Relaxed point defects in IZn3O6 (R3)

Each is one defect in a periodic cell, named by the atoms that it adds and removes. Nearby atoms may have rearranged, and its site needn't be the most stable one. Unless it was free, the lattice is the bulk crystal's, which may come from another functional.

One interstitial O atom (I8O49Zn24, charge -4), loosely relaxed in r2SCAN:
81
Lattice="0 0 -10.0299 -9.0763 5.2402 -3.3433 9.0763 5.2402 -3.3433" pbc="T T T"
I -0.049 10.435 -16.632
O 0.238 8.953 -15.511
Zn -1.401 8.313 -14.55
O 2.8 8.1 -14.413
O 5.17 6.75 -13.987
O -5.379 4.529 -12.907
O 3.963 4.612 -12.819
O -1.494 8.846 -12.662
O 1.395 6.063 -12.513
Zn 2.28 8.227 -12.451
Zn 5.6 5.736 -12.352
Zn -3.945 5.808 -12.365
O -1.214 5.645 -12.127
O 7.685 5.841 -12.134
Zn 2.662 5.126 -11.351
O -5.602 6.808 -11.386
Zn -1.354 3.089 -11.295
Zn -6.6 5.039 -11.285
O 3.421 7.032 -11.346
O -3.07 7.196 -11.251
O 0.736 8.454 -11.306
Zn -1.057 7.402 -11.244
O 5.632 3.934 -11.061
O -3.722 4.149 -11.041
O 3.041 2.939 -10.943
I -4.47 7.821 -10.108
O -0.639 9.867 -9.945
O -1.492 3.601 -9.466
O 2.051 5.014 -9.535
O -6.802 4.957 -9.384
Zn 0.774 8.486 -9.284
O -0.78 7.215 -9.231
O 2.941 8.473 -9.181
Zn -3.117 4.601 -9.1
Zn 5.787 4.559 -9.138
O 1.222 0.92 -9.001
Zn 2.44 3.02 -9.006
O 4.567 6.439 -8.988
O -3.78 6.424 -8.733
I 0.084 5.225 -8.547
I 8.829 5.133 -8.363
O 4.191 4.032 -8.156
O 6.948 5.771 -8.094
Zn -5.899 5.945 -7.991
Zn -2.196 7.796 -7.975
Zn -1.127 2.406 -7.925
O -4.603 4.169 -7.852
Zn 3.096 5.729 -7.896
O 0.891 3.631 -7.757
O 1.221 9.701 -7.773
O -3.14 1.973 -7.672
O 1.107 6.41 -7.49
O -1.356 5.123 -7.343
I -4.593 2.677 -6.75
O -0.66 2.156 -6.117
O -2.404 7.402 -6.07
O 3.248 6.061 -5.965
O -6.006 6.216 -6.03
Zn 6.801 5.49 -5.854
Zn 1.041 2.878 -5.687
Zn -2.317 5.485 -5.636
Zn 1.444 6.969 -5.565
O -3.5 3.656 -5.547
O 5.562 4.012 -5.481
O 2.945 2.711 -5.29
I -4.497 7.86 -5.329
Zn -2.028 2.518 -4.68
Zn 3.507 4.598 -4.678
Zn -5.836 4.827 -4.676
O 1.272 4.581 -4.643
O -0.173 6.687 -4.429
O -1.349 4.384 -4.322
O 0.787 1.3 -4.173
O 7.627 4.424 -4.165
O -3.866 6.423 -4.233
I 0.056 5.154 -3.355
O -2.404 2.229 -2.671
Zn 1.294 1.778 -2.358
O 0.35 3.607 -2.323
I -4.528 2.649 -1.904
O -0.143 1.443 -1.063

One interstitial O atom (I8O49Zn24, charge +3, atomic moments summing to 0.9 μB), loosely relaxed in r2SCAN:
81
Lattice="0 0 -10.0299 -9.0763 5.2402 -3.3433 9.0763 5.2402 -3.3433" pbc="T T T"
O 0.203 9.026 -15.533
Zn -1.459 8.29 -14.567
O 2.94 8.379 -14.339
O 3.895 4.52 -12.74
O -1.451 8.83 -12.671
Zn -3.414 5.68 -12.489
O 7.63 5.846 -12.411
O -1.379 5.748 -12.264
Zn 5.52 5.656 -12.317
O 1.239 6.175 -12.299
Zn 2.198 8.054 -12.333
Zn -1.362 3.106 -11.307
Zn 2.58 5.046 -11.3
Zn -6.751 5.13 -11.161
O 3.422 6.916 -11.224
Zn -1.192 7.53 -11.215
O -5.804 6.903 -11.135
O -3.207 7.109 -11.146
O 5.598 3.847 -11.023
O 2.953 2.943 -10.912
O -3.387 3.785 -10.809
O 1.397 8.772 -10.553
O 0.087 9.404 -10.614
I -4.548 7.813 -10.052
I 4.605 7.819 -10.103
O -1.119 3.734 -9.472
O 2.016 4.922 -9.411
O -0.644 7.102 -9.371
O -7.211 4.785 -9.327
Zn 5.872 4.437 -9.1
O 4.923 6.262 -9.093
O 1.179 1.009 -9.03
Zn 2.297 2.888 -9.02
Zn -3.139 4.587 -8.955
O -4.361 6.356 -8.888
Zn 1.121 8.089 -8.761
O 3.273 8.196 -8.839
I 0.066 5.19 -8.589
Zn -1.1 2.299 -8.022
Zn 3.258 5.863 -8.001
O -3.114 2.078 -7.946
O 4.334 4.035 -7.91
Zn -6.072 5.617 -7.877
Zn -2.007 7.629 -7.903
O -4.711 4.101 -7.818
O -1.195 9.501 -7.813
O 7.368 5.774 -7.7
O 0.715 3.713 -7.611
O -1.598 5.343 -7.626
O 1.102 6.466 -7.479
I 0.001 10.445 -6.724
O 3.403 6.702 -6.159
O -0.71 2.12 -6.141
O -6.07 6.214 -6.028
O -2.431 7.336 -6.039
Zn 6.934 5.308 -5.847
Zn 1.005 3.156 -5.692
O 3.144 3.284 -5.67
O 5.807 3.548 -5.719
O -3.299 3.6 -5.701
Zn -2.325 5.426 -5.712
Zn 1.39 7.298 -5.639
I -0.118 0.231 -5.455
I -4.585 7.825 -5.304
Zn -5.613 4.813 -4.682
Zn -2.091 2.509 -4.599
Zn 3.443 4.914 -4.558
O 0.999 1.448 -4.451
O -1.219 4.367 -4.452
O 1.412 4.711 -4.539
O -0.099 6.767 -4.432
O -7.63 4.475 -4.319
O -4.088 6.266 -4.223
O 4.848 6.391 -4.087
I 0.039 5.247 -3.364
O -4.699 4.141 -2.94
O -2.825 2.125 -2.669
Zn 1.305 1.863 -2.458
O 0.259 3.668 -2.352
I -4.489 2.643 -1.821
O -0.214 1.37 -1.302

One interstitial O atom (I8O49Zn24, charge -1, atomic moments summing to 0.9 μB), loosely relaxed in r2SCAN:
81
Lattice="0 0 -10.0299 -9.0763 5.2402 -3.3433 9.0763 5.2402 -3.3433" pbc="T T T"
I -0.011 10.464 -16.629
O 0.15 8.938 -15.554
Zn -1.467 8.281 -14.593
O 2.805 8.115 -14.421
O 4.975 6.463 -14.133
O -5.23 4.641 -12.819
O 3.85 4.561 -12.768
O -1.466 8.83 -12.743
Zn 2.138 8.035 -12.493
Zn -3.585 5.664 -12.388
Zn 5.531 5.696 -12.353
O 1.252 6.023 -12.386
O -1.386 5.652 -12.241
O 7.657 5.846 -12.218
I -0.009 10.45 -11.84
Zn -1.344 3.039 -11.279
Zn 2.594 5.054 -11.263
O 3.335 6.996 -11.299
Zn -1.119 7.449 -11.319
O 0.637 8.535 -11.295
Zn -6.478 5.053 -11.246
O -3.151 7.141 -11.164
O 5.614 3.952 -11.068
O -5.751 6.968 -11.116
O -3.682 3.973 -10.93
O 3.093 2.905 -10.805
I -4.484 7.885 -10.085
I 4.456 7.877 -10.086
O -0.005 10.448 -9.914
O -1.45 3.621 -9.469
O -6.951 4.78 -9.396
O 2.029 4.841 -9.418
O -0.695 7.28 -9.334
Zn 0.833 8.588 -9.289
Zn 5.893 4.577 -9.139
O 2.96 8.448 -9.112
Zn 2.182 2.818 -9.013
Zn -3.148 4.549 -9.042
O 4.595 6.351 -9.034
O 1.227 0.892 -8.872
O -4.239 6.437 -8.897
I -0.008 5.226 -8.61
O 4.39 4.052 -7.959
Zn -5.933 5.771 -7.976
Zn -1.179 2.336 -7.911
O 7.076 5.629 -7.943
Zn 3.086 5.672 -7.917
Zn -1.982 7.783 -7.941
O -3.197 1.994 -7.769
O -4.644 4.162 -7.824
O 0.617 3.607 -7.728
O 1.305 9.671 -7.663
O -1.62 5.313 -7.581
O 0.974 6.317 -7.46
O -0.707 2.068 -6.067
O 3.178 6.267 -6.073
O -2.451 7.413 -6.127
O -5.992 6.217 -5.993
Zn 7.032 5.431 -5.945
Zn 1.006 3.049 -5.808
O 5.831 3.653 -5.765
O 3.195 3.289 -5.698
Zn -2.395 5.471 -5.7
Zn 1.345 7.154 -5.667
O -3.493 3.578 -5.555
I -4.547 7.844 -5.267
I 4.527 7.847 -5.263
O 1.32 1.51 -4.603
Zn -2.062 2.446 -4.63
O 1.307 4.614 -4.62
Zn -5.78 4.849 -4.604
Zn 3.363 4.937 -4.576
O -1.322 4.362 -4.479
O -0.166 6.7 -4.427
O 7.721 4.477 -4.323
O -3.81 6.406 -4.241
I -0.01 5.143 -3.399
Zn 1.184 1.646 -2.604
O -2.426 2.175 -2.636
O 0.244 3.563 -2.425
O 0.012 1.518 -0.983

Zn in place of one I atom (I7O48Zn25, charge -1, atomic moments summing to 1.8 μB), loosely relaxed in r2SCAN:
80
Lattice="0 0 -10.0299 -9.0763 5.2402 -3.3433 9.0763 5.2402 -3.3433" pbc="T T T"
O 0.275 8.957 -15.719
Zn -1.339 8.368 -14.622
O 2.94 8.058 -14.283
O 3.861 4.651 -12.77
O -1.284 9.011 -12.833
O -5.269 4.681 -12.747
Zn -3.59 5.732 -12.365
Zn 5.494 5.733 -12.431
O -1.421 5.865 -12.354
O 1.224 6.196 -12.378
O 7.629 5.764 -12.347
Zn 2.039 8.155 -12.345
O 0.248 3.779 -12.245
Zn -6.571 5.075 -11.258
Zn 2.566 5.115 -11.297
Zn -1.071 7.681 -11.35
Zn -1.397 3.116 -11.243
O -5.755 6.988 -11.208
O 3.271 7.046 -11.184
O -3.139 7.217 -11.141
O 2.926 2.815 -10.985
O 0.658 8.729 -10.959
O 5.507 3.882 -10.894
O -3.588 3.954 -10.932
I -4.538 7.851 -10.06
I 4.525 7.858 -10.058
O -1.422 3.602 -9.363
O -7.172 4.833 -9.449
O 2.068 4.794 -9.428
O -0.74 7.25 -9.44
Zn 2.214 2.843 -9.07
Zn 0.999 8.297 -9.102
O 1.178 0.979 -8.997
Zn -3.196 4.517 -9.009
Zn 6.06 4.62 -8.984
O -4.377 6.311 -8.997
O 4.717 6.306 -9.046
O 3.134 8.397 -8.918
I -0.021 5.218 -8.603
Zn 9.031 5.249 -8.538
Zn -6.132 5.735 -7.996
O -3.206 1.996 -7.875
Zn -1.142 2.221 -7.899
O 4.441 4.086 -7.856
Zn 3.134 5.663 -7.948
Zn -1.972 7.741 -7.93
O -1.248 9.659 -7.868
O -4.7 4.151 -7.783
O 0.978 6.549 -7.653
O 0.579 3.764 -7.553
O -1.645 5.484 -7.611
O 7.167 5.518 -7.615
O -0.624 1.852 -6.091
O -5.888 6.238 -6.091
O 3.118 6.211 -6.094
O -2.41 7.479 -6.042
Zn 6.684 5.52 -5.762
O 3.091 3.185 -5.684
Zn -2.32 5.475 -5.668
Zn 1.41 7.132 -5.715
Zn 0.97 2.92 -5.619
O -3.296 3.517 -5.647
O 5.681 3.554 -5.572
I -4.505 7.869 -5.268
Zn -1.937 2.29 -4.608
Zn -5.708 4.923 -4.595
Zn 3.366 4.905 -4.613
O -1.241 4.337 -4.461
O 1.34 4.543 -4.479
O -7.735 4.602 -4.538
O -0.117 6.699 -4.549
O 1.158 1.435 -4.255
O -3.898 6.33 -4.286
O 5.188 6.356 -4.322
I 0 5.234 -3.377
O -2.44 2.365 -2.678
Zn 1.391 1.954 -2.407
I -4.527 2.655 -1.95
O -0.099 1.517 -1.152
I -0.001 0.003 -0.062

Zn in place of one I atom (I7O48Zn25, charge -3), loosely relaxed in r2SCAN:
80
Lattice="0 0 -10.0299 -9.0763 5.2402 -3.3433 9.0763 5.2402 -3.3433" pbc="T T T"
O 0.237 8.952 -15.71
Zn -1.391 8.356 -14.598
O 2.913 8.027 -14.316
O -5.255 4.698 -12.761
O 3.807 4.688 -12.82
O -1.301 8.973 -12.814
Zn 5.47 5.69 -12.399
O 7.626 5.792 -12.365
O 1.23 6.22 -12.41
Zn -3.585 5.751 -12.345
O -1.406 5.855 -12.321
Zn 2.013 8.215 -12.313
O 0.286 3.797 -12.239
Zn -1.351 3.102 -11.27
Zn -6.55 5.104 -11.259
Zn 2.584 5.14 -11.328
O -5.732 7.014 -11.25
Zn -1.026 7.683 -11.31
O 3.282 7.068 -11.196
O -3.131 7.216 -11.11
O 2.911 2.776 -11.004
O 5.498 3.934 -10.977
O -3.67 3.988 -10.909
O 0.677 8.707 -10.911
I 4.532 7.86 -10.06
O 2.148 4.839 -9.474
O -7.135 4.868 -9.479
O -1.454 3.586 -9.417
O -0.885 7.144 -9.359
Zn 2.19 2.899 -9.058
O 4.768 6.302 -9.068
Zn 0.936 8.25 -9.088
O 1.195 0.974 -9.024
Zn -3.2 4.502 -9.001
Zn 6.104 4.626 -8.964
O -4.381 6.333 -8.981
O 3.143 8.331 -8.89
I -0.054 5.238 -8.625
Zn 9.071 5.241 -8.456
Zn 3.156 5.669 -7.986
Zn -6.155 5.752 -7.974
O -3.221 2.015 -7.909
Zn -1.16 2.259 -7.912
O 4.472 4.096 -7.859
Zn -2.017 7.765 -7.924
O -1.266 9.671 -7.863
O -4.699 4.163 -7.766
O 0.943 6.574 -7.662
O 0.657 3.746 -7.632
O -1.624 5.316 -7.559
O 7.196 5.539 -7.564
I 4.533 2.621 -6.72
O -0.664 1.875 -6.131
O 3.108 6.191 -6.131
O -2.39 7.434 -6.073
O -5.763 6.145 -6.021
O 3.066 3.192 -5.725
Zn -2.309 5.465 -5.65
Zn 6.67 5.546 -5.744
Zn 1.408 7.127 -5.707
Zn 0.948 2.88 -5.631
O -3.306 3.528 -5.635
O 5.636 3.586 -5.551
I -4.516 7.82 -5.289
Zn -1.913 2.285 -4.624
Zn -5.725 4.861 -4.581
Zn 3.326 4.904 -4.645
O -0.144 6.693 -4.559
O -7.752 4.557 -4.522
O 1.307 4.556 -4.518
O -1.263 4.336 -4.423
O 5.22 6.375 -4.321
O 1.186 1.478 -4.231
O -3.802 6.413 -4.225
I 0 5.238 -3.376
I 9.071 5.239 -3.395
O -2.454 2.439 -2.675
Zn 1.456 1.919 -2.406
I -4.522 2.664 -1.947
O -0.078 1.495 -1.176

Zn in place of one I atom (I7O48Zn25, charge -5), loosely relaxed in r2SCAN:
80
Lattice="0 0 -10.0299 -9.0763 5.2402 -3.3433 9.0763 5.2402 -3.3433" pbc="T T T"
O 0.775 9.016 -15.41
Zn -1.138 8.671 -14.81
O 3.347 7.761 -13.958
I -0.009 5.308 -13.398
O 3.831 4.756 -12.778
O -1.413 8.868 -12.829
O -5.307 4.639 -12.566
Zn 5.579 5.589 -12.493
O -1.553 5.933 -12.527
Zn 2.264 8.151 -12.355
Zn -3.709 5.768 -12.329
O 1.134 6.378 -12.334
O 0.185 4.009 -12.112
O 7.418 5.3 -12.054
Zn -6.942 5.159 -11.466
Zn -1.133 7.536 -11.396
Zn 2.552 5.122 -11.317
O -5.748 7.08 -11.309
Zn -1.336 3.158 -11.192
O -3.201 7.307 -11.207
O 2.69 2.605 -11.108
O -3.329 3.871 -10.977
O 3.183 7.032 -10.976
O 0.597 8.996 -10.973
O 5.041 3.689 -10.613
I -4.599 7.822 -10.056
O -0.83 7.112 -9.57
O -6.98 4.823 -9.485
O 2.198 4.785 -9.436
Zn 2.048 2.857 -9.155
O -1.359 3.569 -9.224
O -4.365 6.172 -9.185
Zn -3.146 4.371 -8.979
Zn 5.923 4.433 -9.013
O 4.964 6.299 -9.007
Zn 0.491 8.629 -8.905
O 0.879 1.404 -8.726
I -9.075 5.24 -8.687
O 3.392 8.296 -8.748
I -0.039 5.38 -8.578
Zn -0.996 1.89 -8.122
Zn -5.962 5.737 -8.051
O -3.268 1.985 -7.984
Zn 3.158 5.716 -7.98
O -1.13 9.396 -8.035
O -4.737 4.066 -7.851
O 0.909 6.845 -7.767
Zn -2.074 7.747 -7.849
O 4.485 4.205 -7.64
O 7.501 5.466 -7.625
O -1.695 5.655 -7.632
O 0.677 4.263 -7.273
I -4.477 2.591 -6.711
O -5.748 6.211 -6.223
O -0.688 2.027 -6.143
O 3.04 6.181 -6.095
O -2.412 7.521 -5.883
O -3.159 3.613 -5.848
Zn 1.445 7.278 -5.816
Zn 0.884 3.128 -5.668
O 2.98 3.034 -5.646
Zn -2.23 5.572 -5.637
Zn 7.218 5.731 -5.556
O 5.506 3.402 -5.428
I -4.647 7.759 -5.237
Zn -1.986 2.451 -4.711
O -7.576 4.804 -4.704
Zn 3.364 4.886 -4.632
O -0.078 6.671 -4.626
O -1.159 4.354 -4.513
Zn -5.677 4.812 -4.501
O 5.465 6.265 -4.417
O 0.99 1.257 -4.286
O 1.393 4.489 -4.295
O -4.052 6.181 -4.295
Zn 9.075 5.24 -3.351
O -2.521 2.382 -2.889
Zn 1.348 1.356 -2.214
I -4.405 2.573 -1.892
O -0.383 1.516 -1.353

Zn in place of one I atom (I7O48Zn25, charge -2, atomic moments summing to 0.9 μB), loosely relaxed in r2SCAN:
80
Lattice="0 0 -10.0299 -9.0763 5.2402 -3.3433 9.0763 5.2402 -3.3433" pbc="T T T"
O 0.239 8.955 -15.71
Zn -1.377 8.352 -14.603
O 2.907 8.054 -14.308
O -5.254 4.688 -12.76
O 3.824 4.671 -12.802
O -1.304 8.969 -12.807
Zn -3.584 5.743 -12.35
Zn 5.476 5.707 -12.407
O 7.628 5.792 -12.361
O 1.233 6.213 -12.41
O -1.406 5.853 -12.326
Zn 2.03 8.197 -12.326
O 0.282 3.787 -12.246
Zn -1.358 3.104 -11.266
Zn -6.563 5.091 -11.257
Zn 2.575 5.131 -11.318
Zn -1.034 7.667 -11.314
O -5.741 7 -11.232
O 3.285 7.06 -11.202
O -3.133 7.218 -11.123
O 2.922 2.788 -10.994
O 5.517 3.931 -10.957
O -3.65 3.983 -10.913
O 0.67 8.692 -10.934
I -4.539 7.856 -10.063
I 4.526 7.864 -10.058
O 2.121 4.831 -9.459
O -7.143 4.868 -9.451
O -1.437 3.596 -9.407
O -0.85 7.151 -9.383
Zn 2.201 2.885 -9.058
O 4.753 6.304 -9.065
Zn 0.949 8.253 -9.089
O 1.19 0.971 -9.017
Zn -3.195 4.505 -9.004
Zn 6.08 4.617 -8.981
O -4.374 6.331 -8.979
O 3.133 8.352 -8.905
I -0.045 5.226 -8.6
Zn 9.055 5.235 -8.476
Zn -6.135 5.75 -7.97
Zn 3.152 5.671 -7.976
O -3.214 2.016 -7.895
Zn -1.158 2.251 -7.909
O 4.457 4.087 -7.869
Zn -2.007 7.758 -7.933
O -1.266 9.67 -7.867
O -4.7 4.162 -7.774
O 0.949 6.57 -7.658
O 0.645 3.737 -7.602
O -1.63 5.349 -7.564
O 7.177 5.54 -7.596
O -0.651 1.874 -6.111
O 3.112 6.202 -6.119
O -2.405 7.447 -6.073
O -5.797 6.176 -6.045
Zn 6.669 5.54 -5.754
O 3.075 3.194 -5.715
Zn -2.312 5.47 -5.652
Zn 1.406 7.13 -5.71
Zn 0.954 2.9 -5.638
O -3.307 3.526 -5.635
O 5.653 3.585 -5.569
I -4.503 7.839 -5.273
Zn -1.934 2.294 -4.615
Zn -5.727 4.879 -4.585
Zn 3.343 4.907 -4.634
O -0.14 6.692 -4.557
O -7.751 4.563 -4.528
O 1.318 4.554 -4.514
O -1.256 4.333 -4.434
O 5.204 6.374 -4.317
O 1.191 1.48 -4.247
O -3.824 6.395 -4.237
I 0 5.234 -3.377
I 9.07 5.24 -3.401
O -2.455 2.414 -2.675
Zn 1.446 1.941 -2.401
I -4.526 2.668 -1.939
O -0.08 1.501 -1.174

Zn in place of one I atom (I7O48Zn25, charge -4, atomic moments summing to 0.9 μB), loosely relaxed in r2SCAN:
80
Lattice="0 0 -10.0299 -9.0763 5.2402 -3.3433 9.0763 5.2402 -3.3433" pbc="T T T"
O 0.755 9.022 -15.462
Zn -1.153 8.657 -14.793
O 3.326 7.784 -13.982
I 0.005 5.311 -13.394
O 3.866 4.723 -12.782
O -1.425 8.883 -12.822
O -5.329 4.63 -12.6
Zn 5.588 5.626 -12.505
O -1.531 5.915 -12.496
Zn -3.707 5.738 -12.33
O 1.151 6.352 -12.314
Zn 2.269 8.139 -12.344
O 0.199 3.961 -12.157
O 7.454 5.318 -12.123
Zn -6.936 5.155 -11.451
Zn -1.173 7.539 -11.379
Zn 2.558 5.095 -11.324
O -5.777 7.059 -11.268
Zn -1.335 3.161 -11.211
O -3.228 7.288 -11.218
O 2.712 2.626 -11.106
O -3.353 3.891 -10.982
O 3.224 7.002 -11.014
O 0.595 8.99 -10.954
O 5.093 3.704 -10.646
I 4.596 7.822 -10.049
O -6.987 4.807 -9.474
O -0.868 7.126 -9.546
O 2.171 4.773 -9.441
O -1.35 3.565 -9.247
Zn 2.061 2.838 -9.149
O -4.364 6.199 -9.138
Zn -3.124 4.401 -8.991
Zn 5.916 4.451 -8.994
O 4.926 6.306 -8.975
Zn 0.494 8.6 -8.917
O 0.889 1.389 -8.754
O 3.326 8.325 -8.807
I -0.038 5.364 -8.587
Zn -0.971 1.917 -8.112
Zn -5.954 5.697 -8.029
Zn 3.131 5.719 -7.982
O -1.117 9.388 -8.027
O -3.223 1.948 -7.928
O -4.703 4.042 -7.873
Zn -2.083 7.738 -7.875
O 0.915 6.836 -7.771
O 4.45 4.187 -7.673
O 7.495 5.473 -7.611
O -1.7 5.635 -7.63
O 0.666 4.241 -7.284
I 4.472 2.586 -6.706
Zn -0.005 10.467 -6.692
O -5.793 6.136 -6.174
O -0.675 2.026 -6.129
O 3.052 6.209 -6.099
O -2.422 7.536 -5.903
O -3.191 3.606 -5.803
Zn 1.425 7.265 -5.817
Zn 0.896 3.131 -5.657
O 2.992 3.057 -5.627
Zn -2.252 5.576 -5.642
Zn 7.199 5.714 -5.56
O 5.533 3.435 -5.467
I 0 0.001 -5.327
I -4.621 7.772 -5.243
Zn -1.963 2.479 -4.687
O -7.614 4.831 -4.666
Zn 3.387 4.901 -4.637
O -0.071 6.714 -4.587
O -1.15 4.386 -4.531
Zn -5.677 4.813 -4.525
O 5.449 6.271 -4.422
O 0.995 1.26 -4.273
O 1.401 4.53 -4.326
O -4.032 6.195 -4.291
O -2.469 2.402 -2.849
Zn 1.343 1.426 -2.228
I -4.419 2.583 -1.905
O -0.382 1.495 -1.328

Zn in place of one O atom (I8O47Zn25, charge +2), loosely relaxed in r2SCAN:
80
Lattice="0 0 -10.0299 -9.0763 5.2402 -3.3433 9.0763 5.2402 -3.3433" pbc="T T T"
O 0.294 8.945 -15.681
Zn -1.406 8.462 -14.597
O -0.105 6.912 -14.299
O 2.998 8.149 -14.338
I -9.044 5.25 -13.359
I 0.016 5.357 -13.298
O -5.196 4.623 -12.858
O 3.87 4.784 -12.74
O -1.431 9 -12.671
Zn 5.583 5.695 -12.452
Zn 2.377 8.279 -12.486
Zn -3.568 5.683 -12.38
O 0.411 3.875 -12.213
O 7.672 5.678 -12.24
O -1.395 5.799 -12.158
O 1.318 6.361 -12.147
Zn 2.43 4.755 -11.442
Zn -6.475 5.103 -11.392
Zn -1.287 3.116 -11.342
Zn -1.347 7.622 -11.313
O -3.297 7.25 -11.229
O -5.852 7.014 -11.085
O -3.511 3.931 -10.985
O 5.608 3.881 -11.033
O 1.031 8.971 -11.048
O 2.931 2.771 -10.941
Zn 1.339 7.018 -9.983
I 4.519 7.521 -10.044
O -6.967 5.018 -9.521
O 2.121 5.214 -9.535
O -0.645 7.39 -9.506
O -1.258 3.424 -9.409
Zn 0.088 9.215 -9.273
Zn 5.839 4.467 -9.118
Zn 2.272 2.935 -9.036
Zn -3.214 3.947 -8.988
O 1.186 0.979 -8.949
O -4.232 6.526 -8.872
O 2.893 7.869 -8.872
O 5.399 6.371 -8.713
I -8.857 5.321 -8.613
I -0.24 5.016 -8.475
O -5.042 3.708 -8.088
Zn -2.099 7.706 -8.051
O 4.241 4.082 -7.985
O -3.07 2.057 -7.943
Zn -5.775 5.654 -7.948
Zn 3.153 5.793 -7.917
Zn -1.031 2.102 -7.834
O -1.276 9.67 -7.784
O 0.717 3.551 -7.713
O -1.947 5.033 -7.628
O 0.388 6.174 -7.179
O 8.131 5.269 -7.104
I 4.477 2.684 -6.713
O -2.436 7.471 -6.166
O 3.051 6.326 -6.1
O -5.724 6.012 -6.004
O -0.668 2.104 -5.916
O 5.777 3.717 -5.82
O -3.712 3.646 -5.715
Zn -2.262 5.543 -5.699
Zn 6.671 5.604 -5.7
Zn 1.307 7.13 -5.703
Zn 1.029 3.159 -5.609
O 3.11 3.345 -5.624
I -4.439 7.76 -5.308
Zn -2.131 2.556 -4.67
Zn -5.646 4.496 -4.738
O -7.743 4.642 -4.554
Zn 3.392 5.051 -4.564
O -1.247 4.498 -4.395
O 1.343 4.771 -4.446
O 5.193 6.376 -4.35
O 1.302 1.367 -4.308
O -3.695 6.416 -4.245
O -2.355 2.293 -2.771
Zn 1.558 1.603 -2.27
I -4.504 2.667 -2.023
O -0.074 1.495 -1.14

Zn in place of one O atom (I8O47Zn25, charge +4), loosely relaxed in r2SCAN:
80
Lattice="0 0 -10.0299 -9.0763 5.2402 -3.3433 9.0763 5.2402 -3.3433" pbc="T T T"
O 0.334 8.956 -15.664
Zn -1.46 8.856 -14.716
O 2.896 8.343 -14.375
O 4.765 6.524 -14.041
O -5.126 4.696 -12.785
O -1.277 8.887 -12.802
O 3.756 4.558 -12.717
O 7.616 5.592 -12.509
Zn -3.492 5.689 -12.464
Zn 2.396 7.918 -12.534
O -1.415 5.737 -12.383
O 1.194 6.241 -12.415
Zn 5.369 5.73 -12.337
O 0.342 3.744 -12.211
I -0.007 10.369 -12.009
Zn -1.142 7.444 -11.399
Zn 2.384 4.99 -11.27
Zn -6.519 5.065 -11.298
O -3.209 7.247 -11.284
Zn -1.348 3.107 -11.244
O 3.378 6.865 -11.207
O -3.396 3.902 -11.005
O -5.907 6.956 -10.975
O 2.952 2.866 -10.928
O 5.465 4.026 -10.91
O 0.144 9.02 -10.706
I 4.594 7.749 -10.084
I -4.507 7.826 -10.06
O -0.799 6.587 -9.549
O -1.224 3.824 -9.374
O 1.752 4.7 -9.37
Zn -3.08 4.617 -9.154
Zn 2.296 2.694 -9.105
O -7.111 4.636 -9.118
Zn 1.16 8.48 -9.069
O 3.219 8.543 -9.125
Zn 5.841 4.543 -9.019
O -4.209 6.306 -8.989
O 1.112 0.966 -8.907
O 4.625 6.276 -8.947
I 0.023 5.304 -8.469
Zn -0.984 2.046 -8.302
O -0.88 9.423 -8.083
Zn -2.007 7.657 -7.974
O -4.474 3.959 -7.928
O 4.265 4.046 -7.854
Zn -5.784 5.515 -7.87
O 7.275 5.616 -7.889
Zn 3.069 5.746 -7.879
O 1.112 6.856 -7.88
O -3.016 1.783 -7.681
O -1.757 5.58 -7.324
O 0.004 2.869 -6.907
I 0.124 10.406 -6.81
Zn -1.497 3.868 -6.348
O -5.976 6.26 -6.139
O -2.441 7.997 -6.131
O 3.011 6.285 -6.027
Zn 6.975 5.262 -5.869
O 5.904 3.538 -5.786
Zn 1.326 7.234 -5.797
Zn 1.341 2.803 -5.553
O -3.249 3.369 -5.593
O 3.294 3.17 -5.473
Zn -2.087 6.208 -5.384
O -0.236 6.546 -4.652
Zn -5.473 5.006 -4.646
Zn 3.353 5.003 -4.566
O 1.371 4.493 -4.482
O -1.259 4.164 -4.364
O -7.476 4.669 -4.42
O -3.762 6.408 -4.358
O 0.716 1.36 -4.29
Zn -2.193 2.336 -4.252
I 0.035 5.149 -3.389
O -2.444 1.933 -2.417
Zn 1.393 1.877 -2.418
I 4.534 2.754 -1.992
I -4.527 2.656 -1.913
O -0.069 1.462 -1.145
